Relaxed crystal structures

La3Au5Si2 (P4/mmm), relaxed in r2SCAN:
{"group": "P4/mmm", "cell": {"a": 4.249, "c": 13.145}, "sites": [["La", "1a", 0, 0, 0], ["La", "2g", 0, 0, 0.3009], ["Au", "1c", 0.5, 0.5, 0], ["Au", "2e", 0, 0.5, 0.5], ["Au", "2h", 0.5, 0.5, 0.2002], ["Si", "2h", 0.5, 0.5, 0.3869]]}

La3Au5Si2 (Cmcm), relaxed in r2SCAN:
{"group": "Cmcm", "cell": {"a": 4.126, "b": 50.736, "c": 4.432}, "sites": [["La", "4c", 0, 0.4586, 0.25], ["La", "4c", 0, 0.6187, 0.25], ["La", "4c", 0, 0.302, 0.25], ["Au", "4c", 0, 0.0157, 0.25], ["Au", "4c", 0, 0.0699, 0.25], ["Au", "4c", 0, 0.8592, 0.25], ["Au", "4c", 0, 0.1733, 0.25], ["Au", "4c", 0, 0.7508, 0.25], ["Si", "4c", 0, 0.9086, 0.25], ["Si", "4c", 0, 0.2221, 0.25]]}

La3Au5Si2 (P-6m2), relaxed in r2SCAN:
{"group": "P-6m2", "cell": {"a": 9.027, "c": 16.422}, "sites": [["La", "3j", 0.4995, 0.5005, 0], ["Au", "3j", 0.1076, 0.8924, 0], ["La", "2g", 0, 0, 0.2655], ["La", "6n", 0.5029, 0.4971, 0.2493], ["La", "1b", 0, 0, 0.5], ["La", "3k", 0.4973, 0.5027, 0.5], ["Si", "6n", 0.1709, 0.8291, 0.1389], ["Au", "2i", "2/3", "1/3", 0.115], ["Au", "6n", 0.847, 0.153, 0.133], ["Au", "2h", "1/3", "2/3", 0.129], ["Au", "6n", 0.1759, 0.8241, 0.3786], ["Si", "2i", "2/3", "1/3", 0.3662], ["Au", "6n", 0.8236, 0.1764, 0.3816], ["Si", "2h", "1/3", "2/3", 0.3664]]}

La3Au5Si2 (P-6m2), relaxed in r2SCAN:
{"group": "P-6m2", "cell": {"a": 17.978, "c": 4.17}, "sites": [["La", "6l", 0.2537, 0.0004, 0], ["La", "3j", 0.2501, 0.7499, 0], ["La", "3j", 0.7486, 0.2514, 0], ["La", "3j", 0.4995, 0.5005, 0], ["Au", "3j", 0.0522, 0.9478, 0], ["Si", "3k", 0.0903, 0.9097, 0.5], ["Au", "3k", 0.9222, 0.0778, 0.5], ["Au", "3k", 0.1688, 0.8312, 0.5], ["Au", "3k", 0.8329, 0.1671, 0.5], ["Si", "6m", 0.3292, 0.9098, 0.5], ["Au", "6m", 0.6566, 0.0696, 0.5], ["Au", "3k", 0.4218, 0.5782, 0.5], ["Au", "3k", 0.5875, 0.4125, 0.5], ["Au", "1d", "1/3", "2/3", 0.5], ["Si", "1f", "2/3", "1/3", 0.5]]}

La3Au5Si2 (P3m1), relaxed in r2SCAN:
{"group": "P3m1", "cell": {"a": 8.997, "c": 16.577}, "sites": [["La", "3d", 0.5024, 0.4976, 0], ["Au", "3d", 0.1041, 0.8959, -0.0012], ["La", "1a", 0, 0, 0.2259], ["La", "1a", 0, 0, 0.7718], ["La", "3d", 0.5155, 0.4845, 0.2582], ["La", "3d", 0.5169, 0.4831, 0.7425], ["La", "1a", 0, 0, 0.5023], ["La", "3d", 0.4897, 0.5103, 0.4989], ["Au", "3d", 0.1897, 0.8103, 0.1409], ["Au", "3d", 0.1899, 0.8101, 0.8566], ["Au", "3d", 0.8273, 0.1727, 0.1154], ["Au", "3d", 0.8282, 0.1718, 0.8846], ["Si", "1b", "1/3", "2/3", 0.1899], ["Si", "1b", "1/3", "2/3", 0.8075], ["Si", "1c", "2/3", "1/3", 0.1315], ["Si", "1c", "2/3", "1/3", 0.8714], ["Si", "3d", 0.1691, 0.8309, 0.3801], ["Au", "3d", 0.8512, 0.1488, 0.3683], ["Au", "1b", "1/3", "2/3", 0.3553], ["Au", "1c", "2/3", "1/3", 0.3953], ["Si", "3d", 0.831, 0.169, 0.6197], ["Au", "3d", 0.1513, 0.8487, 0.6295], ["Au", "1b", "1/3", "2/3", 0.64], ["Au", "1c", "2/3", "1/3", 0.6056]]}

La3Au5Si2 (P-6m2), no spin, relaxed in r2SCAN:
{"group": "P-6m2", "cell": {"a": 8.934, "c": 17.146}, "sites": [["La", "3j", 0.5005, 0.4995, 0], ["Au", "3j", 0.895, 0.105, 0], ["La", "2g", 0, 0, 0.2725], ["La", "6n", 0.5, 0.5, 0.254], ["La", "1b", 0, 0, 0.5], ["La", "3k", 0.4981, 0.5019, 0.5], ["Si", "6n", 0.1733, 0.8267, 0.1448], ["Au", "2i", "2/3", "1/3", 0.1212], ["Au", "6n", 0.8506, 0.1494, 0.1499], ["Au", "2h", "1/3", "2/3", 0.1201], ["Au", "6n", 0.176, 0.824, 0.3821], ["Si", "2i", "2/3", "1/3", 0.3703], ["Au", "6n", 0.8234, 0.1766, 0.3837], ["Si", "2h", "1/3", "2/3", 0.3723]]}

La3Au5Si2 (Cm), relaxed in r2SCAN:
{"group": "Cm", "cell": {"a": 16.435, "b": 18.005, "c": 8.86, "beta": 117.79}, "sites": [["La", "4b", 0, 0.2498, 0], ["La", "2a", 0.0003, 0.5, 0.0001], ["La", "4b", 0.8709, 0.1248, 0.505], ["La", "4b", 0.8799, 0.3795, 0.5036], ["La", "2a", 0.7506, 0, 0.0175], ["La", "4b", 0.7489, 0.2502, -0.0058], ["La", "2a", 0.7547, 0.5, -0.0007], ["La", "4b", 0.63, 0.1293, 0.5155], ["La", "4b", 0.6287, 0.3754, 0.5174], ["Au", "2a", 0.9499, 0, 0.7968], ["Au", "4b", 0.0294, 0.0798, 0.1248], ["Si", "2a", 0.0536, 0, 0.6631], ["Au", "4b", 0.0407, 0.2558, 0.6802], ["Au", "2a", 0.0505, 0.5, 0.6969], ["Si", "4b", 0.903, 0.1232, 0.1771], ["Au", "4b", 0.9168, 0.3728, 0.1484], ["Si", "2a", 0.7813, 0, 0.6833], ["Au", "4b", 0.7991, 0.2553, 0.6798], ["Au", "2a", 0.7968, 0.5, 0.6792], ["Au", "4b", 0.6592, 0.1246, 0.1561], ["Si", "4b", 0.6805, 0.3765, 0.1671], ["Au", "2a", 0.2145, 0, 0.3234], ["Au", "4b", 0.2104, 0.241, 0.3273], ["Au", "2a", 0.2063, 0.5, 0.3663], ["Au", "4b", 0.0878, 0.1186, 0.8445], ["Si", "4b", 0.0877, 0.3757, 0.8375], ["Au", "2a", 0.9563, 0, 0.3463], ["Au", "4b", 0.9536, 0.2422, 0.3301], ["Au", "2a", 0.9716, 0.5, 0.3466], ["Au", "4b", 0.8336, 0.1199, 0.8519], ["Si", "4b", 0.8318, 0.377, 0.8289]]}

La3Au5Si2 (C2/m), no spin, relaxed in r2SCAN:
{"group": "C2/m", "cell": {"a": 50.084, "b": 4.122, "c": 8.985, "beta": 89.89}, "sites": [["La", "4i", 0.4587, 0, 0.1236], ["La", "4i", 0.4581, 0, 0.625], ["La", "4i", 0.6204, 0, 0.1281], ["La", "4i", 0.6205, 0, 0.6245], ["La", "4i", 0.3032, 0, 0.1242], ["La", "4i", 0.3013, 0, 0.6247], ["Au", "4i", 0.0148, 0, 0.1281], ["Au", "4i", 0.0157, 0, 0.6215], ["Au", "4i", 0.0693, 0, 0.1132], ["Au", "4i", 0.0697, 0, 0.6413], ["Si", "4i", 0.906, 0, 0.1227], ["Au", "4i", 0.9032, 0, 0.6236], ["Au", "4i", 0.8568, 0, 0.124], ["Si", "4i", 0.8533, 0, 0.6243], ["Au", "4i", 0.1723, 0, 0.1383], ["Au", "4i", 0.1724, 0, 0.613], ["Au", "4i", 0.751, 0, 0.1235], ["Au", "4i", 0.7502, 0, 0.6267], ["Si", "4i", 0.2216, 0, 0.1237], ["Si", "4i", 0.2217, 0, 0.627]]}

La3Au5Si2 (Cm), relaxed in r2SCAN:
{"group": "Cm", "cell": {"a": 15.813, "b": 8.958, "c": 16.333, "beta": 90.2}, "sites": [["La", "2a", 0.5, 0, 0], ["La", "4b", 0.2512, 0.2491, -0.0012], ["Au", "2a", 0.1068, 0, -0.0011], ["Au", "4b", 0.9466, 0.1605, -0.0003], ["La", "2a", -0.0004, 0, 0.2573], ["La", "2a", 0.5022, 0, 0.2536], ["La", "4b", 0.2492, 0.2566, 0.2484], ["La", "2a", 0.0005, 0, 0.747], ["La", "2a", 0.5049, 0, 0.7501], ["La", "4b", 0.2471, 0.2577, 0.7464], ["La", "2a", 0.0011, 0, 0.4968], ["La", "2a", 0.4982, 0, 0.4956], ["La", "4b", 0.2521, 0.2438, 0.5041], ["Si", "2a", 0.1719, 0, 0.1373], ["Si", "4b", 0.9144, 0.2587, 0.1385], ["Au", "2a", 0.6672, 0, 0.1151], ["Au", "2a", 0.8445, 0, 0.1304], ["Au", "4b", 0.077, 0.232, 0.1324], ["Au", "2a", 0.3325, 0, 0.129], ["Si", "2a", 0.1733, 0, 0.8601], ["Si", "4b", 0.9135, 0.2584, 0.8608], ["Au", "2a", 0.668, 0, 0.8841], ["Au", "2a", 0.8443, 0, 0.866], ["Au", "4b", 0.0769, 0.2331, 0.8697], ["Au", "2a", 0.3327, 0, 0.8666], ["Si", "2a", 0.8369, 0, 0.3866], ["Si", "2a", 0.3381, 0, 0.3777], ["Au", "4b", 0.9051, 0.2494, 0.375], ["Au", "4b", 0.0807, 0.2506, 0.3781], ["Au", "2a", 0.1825, 0, 0.3728], ["Au", "2a", 0.6821, 0, 0.3771], ["Si", "4b", 0.088, 0.251, 0.6146], ["Au", "2a", 0.1557, 0, 0.6249], ["Au", "2a", 0.6562, 0, 0.6212], ["Au", "2a", 0.3303, 0, 0.6308], ["Au", "2a", 0.8309, 0, 0.6196], ["Au", "4b", 0.9321, 0.2511, 0.6246]]}

La3Au5Si2 (Cm), relaxed in r2SCAN:
{"group": "Cm", "cell": {"a": 28.995, "b": 4.439, "c": 14.553, "beta": 88.35}, "sites": [["La", "2a", 0.1154, 0.5, 0.8462], ["La", "2a", 0.2324, 0, 0.6879], ["La", "2a", 0.3467, 0.5, 0.5351], ["La", "2a", 0.4644, 0, 0.3678], ["La", "2a", 0.5801, 0.5, 0.227], ["La", "2a", 0.6917, 0, 0.0828], ["La", "2a", 0.8112, 0.5, 0.9203], ["La", "2a", 0.9212, 0, 0.7519], ["La", "2a", 0.0383, 0.5, 0.6076], ["La", "2a", 0.1579, 0, 0.466], ["La", "2a", 0.2673, 0.5, 0.3033], ["La", "2a", 0.3916, 0, 0.1405], ["Au", "2a", 0.0467, 0, 0.9359], ["Au", "2a", 0.9846, 0.5, 0.0115], ["Au", "2a", 0.0796, 0.5, 0.0625], ["Si", "2a", 0.1196, 0, 0.0244], ["Au", "2a", 0.1882, 0, 0.9166], ["Au", "2a", 0.2367, 0.5, 0.8521], ["Si", "2a", 0.3081, 0.5, 0.75], ["Au", "2a", 0.342, 0, 0.7044], ["Au", "2a", 0.4207, 0, 0.5878], ["Au", "2a", 0.4694, 0.5, 0.5251], ["Si", "2a", 0.5466, 0.5, 0.4428], ["Au", "2a", 0.5798, 0, 0.3948], ["Si", "2a", 0.6561, 0, 0.3051], ["Au", "2a", 0.688, 0.5, 0.252], ["Au", "2a", 0.7679, 0.5, 0.1424], ["Au", "2a", 0.8161, 0, 0.0863], ["Au", "2a", 0.8917, 0, 0.9648], ["Si", "2a", 0.9197, 0.5, 0.9098], ["Au", "2a", -0.0032, 0.5, 0.8157], ["Si", "2a", 0.0314, 0, 0.7701], ["Au", "2a", 0.1078, 0, 0.6873], ["Au", "2a", 0.1576, 0.5, 0.63], ["Au", "2a", 0.2374, 0.5, 0.5189], ["Si", "2a", 0.2702, 0, 0.4726], ["Au", "2a", 0.3412, 0, 0.3708], ["Au", "2a", 0.3874, 0.5, 0.3034], ["Au", "2a", 0.4709, 0.5, 0.2035], ["Si", "2a", 0.5075, 0, 0.1706]]}

La3Au5Si2 (P21/m), relaxed in r2SCAN:
{"group": "P2_1/m", "cell": {"a": 8.215, "b": 4.435, "c": 25.537, "beta": 94.16}, "sites": [["La", "2e", 0.2733, 0.75, 0.082], ["La", "2e", 0.7809, 0.75, 0.0797], ["La", "2e", 0.3262, 0.25, 0.2388], ["La", "2e", 0.809, 0.25, 0.2381], ["La", "2e", 0.3551, 0.75, 0.3976], ["La", "2e", 0.8476, 0.75, 0.3961], ["Au", "2e", 0.0198, 0.25, 0.0298], ["Au", "2e", 0.5116, 0.25, 0.0333], ["Au", "2e", 0.039, 0.25, 0.1362], ["Si", "2e", 0.5453, 0.25, 0.1326], ["Au", "2e", 0.0604, 0.75, 0.2001], ["Au", "2e", 0.5517, 0.75, 0.1769], ["Si", "2e", 0.0802, 0.75, 0.2968], ["Au", "2e", 0.5777, 0.75, 0.2855], ["Au", "2e", 0.0899, 0.25, 0.3425], ["Au", "2e", 0.5911, 0.25, 0.3497], ["Si", "2e", 0.1087, 0.25, 0.441], ["Si", "2e", 0.615, 0.25, 0.4467], ["Au", "2e", 0.1203, 0.75, 0.497], ["Au", "2e", 0.63, 0.75, 0.5003]]}

La3Au5Si2 (Pm), relaxed in r2SCAN:
{"group": "Pm", "cell": {"a": 7.923, "b": 8.964, "c": 16.289, "beta": 90.14}, "sites": [["La", "1b", 0, 0.5, 0], ["La", "2c", 0.4942, 0.2538, -0.0012], ["Au", "1a", 0.2048, 0, -0.0012], ["Au", "2c", 0.8789, 0.1585, -0.0009], ["La", "1a", -0.0073, 0, 0.2558], ["La", "1b", 0.0083, 0.5, 0.2521], ["La", "2c", 0.496, 0.2513, 0.2476], ["La", "1a", -0.0048, 0, 0.7495], ["La", "1b", 0.0112, 0.5, 0.7513], ["La", "2c", 0.4909, 0.2503, 0.7467], ["La", "1a", -0.0051, 0, 0.4967], ["La", "1b", -0.0063, 0.5, 0.4956], ["La", "2c", 0.5002, 0.2489, 0.5032], ["Si", "1a", 0.3362, 0, 0.1366], ["Au", "1b", 0.3333, 0.5, 0.1189], ["Si", "2c", 0.8261, 0.2495, 0.1396], ["Au", "1a", 0.6556, 0, 0.128], ["Au", "1b", 0.6861, 0.5, 0.1283], ["Au", "2c", 0.1506, 0.2334, 0.1309], ["Si", "1a", 0.3388, 0, 0.8608], ["Au", "1b", 0.3344, 0.5, 0.8795], ["Si", "2c", 0.8229, 0.251, 0.859], ["Au", "1a", 0.6568, 0, 0.8669], ["Au", "1b", 0.6849, 0.5, 0.8683], ["Au", "2c", 0.1501, 0.2349, 0.8711], ["Si", "1a", 0.6699, 0, 0.3838], ["Si", "1b", 0.6733, 0.5, 0.3787], ["Au", "2c", 0.8074, 0.2497, 0.3742], ["Au", "2c", 0.1579, 0.2511, 0.3784], ["Au", "1a", 0.3592, 0, 0.3739], ["Au", "1b", 0.3622, 0.5, 0.3747], ["Si", "2c", 0.1722, 0.2505, 0.6141], ["Au", "1a", 0.3065, 0, 0.6234], ["Au", "1b", 0.3094, 0.5, 0.622], ["Au", "1a", 0.6568, 0, 0.6236], ["Au", "1b", 0.6582, 0.5, 0.6264], ["Au", "2c", 0.861, 0.2508, 0.6249]]}

La3Au5Si2 (P21/c), relaxed in r2SCAN:
{"group": "P2_1/c", "cell": {"a": 14.067, "b": 7.577, "c": 8.746, "beta": 98.18}, "sites": [["La", "4e", 0.0739, 0.248, 0.0192], ["La", "4e", 0.2368, 0.7427, 0.0498], ["La", "4e", 0.3806, 0.2202, 0.0986], ["Au", "4e", 0.0775, 0.5826, 0.2669], ["Au", "4e", 0.2249, 0.0862, 0.3088], ["Au", "4e", 0.3861, 0.5671, 0.3251], ["Au", "4e", 0.4113, 0.5453, 0.889], ["Au", "4e", 0.463, 0.7024, 0.6209], ["Si", "4e", 0.0768, 0.5887, 0.7664], ["Si", "4e", 0.2288, 0.085, 0.8047]]}
